Relaxed structures from a DFT study of HfCp adsorbed on Hf/N-terminated HfN(100)

They can include metastable forms and reference structures, such as a clean host or a free molecule. Learned potentials proposed many of the starting structures, and made any amorphous part.

A slab (C5H5Hf41N40, net moment 1.5 μB), relaxed in rev-vdW-DF2 with the first 40 atoms held:
91
Lattice="10.1277 0 0 0 10.1277 0 0 0 25" pbc="T T F"
N 0.01 0 6
Hf 5.074 0 6
N 3.048 1.013 6
Hf 8.112 1.013 6
Hf 1.023 2.026 6
N 6.087 2.026 6
Hf 4.061 3.038 6
N 9.125 3.038 6
N 2.035 4.051 6
Hf 7.099 4.051 6
Hf 0.01 5.064 6
N 5.074 5.064 6
Hf 3.048 6.077 6
N 8.112 6.077 6
N 1.023 7.089 6
Hf 6.087 7.089 6
N 4.061 8.102 6
Hf 9.125 8.102 6
Hf 2.035 9.115 6
N 7.099 9.115 6
Hf 0.01 0 8.265
N 5.074 0 8.265
Hf 3.048 1.013 8.265
N 8.112 1.013 8.265
N 1.023 2.026 8.265
Hf 6.087 2.026 8.265
N 4.061 3.038 8.265
Hf 9.125 3.038 8.265
Hf 2.035 4.051 8.265
N 7.099 4.051 8.265
N 0.01 5.064 8.265
Hf 5.074 5.064 8.265
N 3.048 6.077 8.265
Hf 8.112 6.077 8.265
Hf 1.023 7.089 8.265
N 6.087 7.089 8.265
Hf 4.061 8.102 8.265
N 9.125 8.102 8.265
N 2.035 9.115 8.265
Hf 7.099 9.115 8.265
Hf 8.092 1.008 10.522
Hf 1.035 2.023 10.523
Hf 4.066 3.018 10.522
Hf 7.097 4.039 10.523
Hf 0.01 5.064 10.524
Hf 3.051 6.089 10.523
Hf 6.082 7.109 10.522
Hf 9.113 8.105 10.523
Hf 2.055 9.12 10.522
N 0.01 0 10.557
Hf 5.074 0 10.612
N 3.052 1.009 10.571
N 6.082 2.022 10.571
N 9.128 3.033 10.553
N 2.041 4.054 10.553
N 5.074 5.064 10.557
N 8.107 6.074 10.553
N 1.02 7.095 10.553
N 4.065 8.106 10.571
N 7.096 9.119 10.571
Hf 0.01 0 12.705
Hf 9.138 3.045 12.705
Hf 2.029 4.064 12.705
Hf 5.074 5.064 12.704
Hf 8.118 6.063 12.705
Hf 1.009 7.083 12.705
N 5.074 0 12.799
Hf 3.002 1.04 12.797
N 8.151 1.027 12.792
Hf 6.114 2.072 12.797
N 4.047 3.077 12.792
N 6.101 7.051 12.792
Hf 4.033 8.056 12.797
N 1.997 9.101 12.792
Hf 7.146 9.087 12.797
N 1.015 2.029 12.861
N 7.103 4.059 12.861
N 0.01 5.064 12.85
N 3.045 6.069 12.861
N 9.132 8.098 12.861
Hf 5.074 0.003 14.918
C 4.2 0.851 17.113
C 5.604 1.095 17.096
H 3.419 1.606 17.115
H 6.083 2.071 17.1
C 4.002 9.573 17.15
H 7.341 9.804 17.132
C 6.266 9.962 17.122
H 5.457 7.876 17.17
C 5.274 8.948 17.155
H 3.041 9.064 17.16

A slab (C5H5Hf41N40, net moment 1.1 μB), relaxed in rev-vdW-DF2 with the first 40 atoms held:
91
Lattice="10.1277 0 0 0 10.1277 0 0 0 25" pbc="T T F"
N 0.01 0 6
Hf 5.074 0 6
N 3.048 1.013 6
Hf 8.112 1.013 6
Hf 1.023 2.026 6
N 6.087 2.026 6
Hf 4.061 3.038 6
N 9.125 3.038 6
N 2.035 4.051 6
Hf 7.099 4.051 6
Hf 0.01 5.064 6
N 5.074 5.064 6
Hf 3.048 6.077 6
N 8.112 6.077 6
N 1.023 7.089 6
Hf 6.087 7.089 6
N 4.061 8.102 6
Hf 9.125 8.102 6
Hf 2.035 9.115 6
N 7.099 9.115 6
Hf 0.01 0 8.265
N 5.074 0 8.265
Hf 3.048 1.013 8.265
N 8.112 1.013 8.265
N 1.023 2.026 8.265
Hf 6.087 2.026 8.265
N 4.061 3.038 8.265
Hf 9.125 3.038 8.265
Hf 2.035 4.051 8.265
N 7.099 4.051 8.265
N 0.01 5.064 8.265
Hf 5.074 5.064 8.265
N 3.048 6.077 8.265
Hf 8.112 6.077 8.265
Hf 1.023 7.089 8.265
N 6.087 7.089 8.265
Hf 4.061 8.102 8.265
N 9.125 8.102 8.265
N 2.035 9.115 8.265
Hf 7.099 9.115 8.265
Hf 8.122 1.006 10.521
Hf 1.027 2.003 10.518
Hf 4.06 3.028 10.518
Hf 7.096 4.048 10.525
Hf 0.014 5.078 10.526
Hf 3.043 6.098 10.527
Hf 6.073 7.092 10.522
Hf 9.147 8.107 10.526
Hf 5.053 10.122 10.52
N 3.045 1.011 10.575
N 6.086 2.016 10.552
N 9.131 3.043 10.558
N 2.035 4.049 10.557
N 5.067 5.063 10.555
N 8.109 6.08 10.554
N 1.026 7.092 10.562
N 4.057 8.106 10.571
Hf 2.033 9.111 10.615
N 7.099 9.113 10.559
N 0.012 10.123 10.57
Hf 6.096 2.03 12.704
Hf 9.114 3.045 12.704
Hf 2.038 4.044 12.698
Hf 5.08 5.049 12.705
Hf 8.092 6.069 12.7
Hf 7.097 9.115 12.705
N 5.107 0.009 12.791
Hf 10.09 0.028 12.806
Hf 3.071 1.048 12.805
N 1.006 2.059 12.79
N 4.063 3.042 12.846
N 10.126 5.039 12.833
N 3.059 6.036 12.805
Hf 1.004 7.055 12.809
Hf 4.108 8.074 12.809
N 9.087 8.085 12.803
N 2.044 9.133 12.773
N 8.101 1.017 12.863
N 7.098 4.05 12.852
N 6.095 7.084 12.863
Hf 1.99 9.036 14.886
H 0.526 6.144 15.071
C 0.944 6.987 15.642
H 9.258 8.27 16.021
H 3.043 6.292 16.073
C 2.235 6.988 16.278
C 0.166 8.033 16.251
C 2.251 8.04 17.226
C 0.983 8.681 17.209
H 3.097 8.319 17.85
H 0.694 9.535 17.817
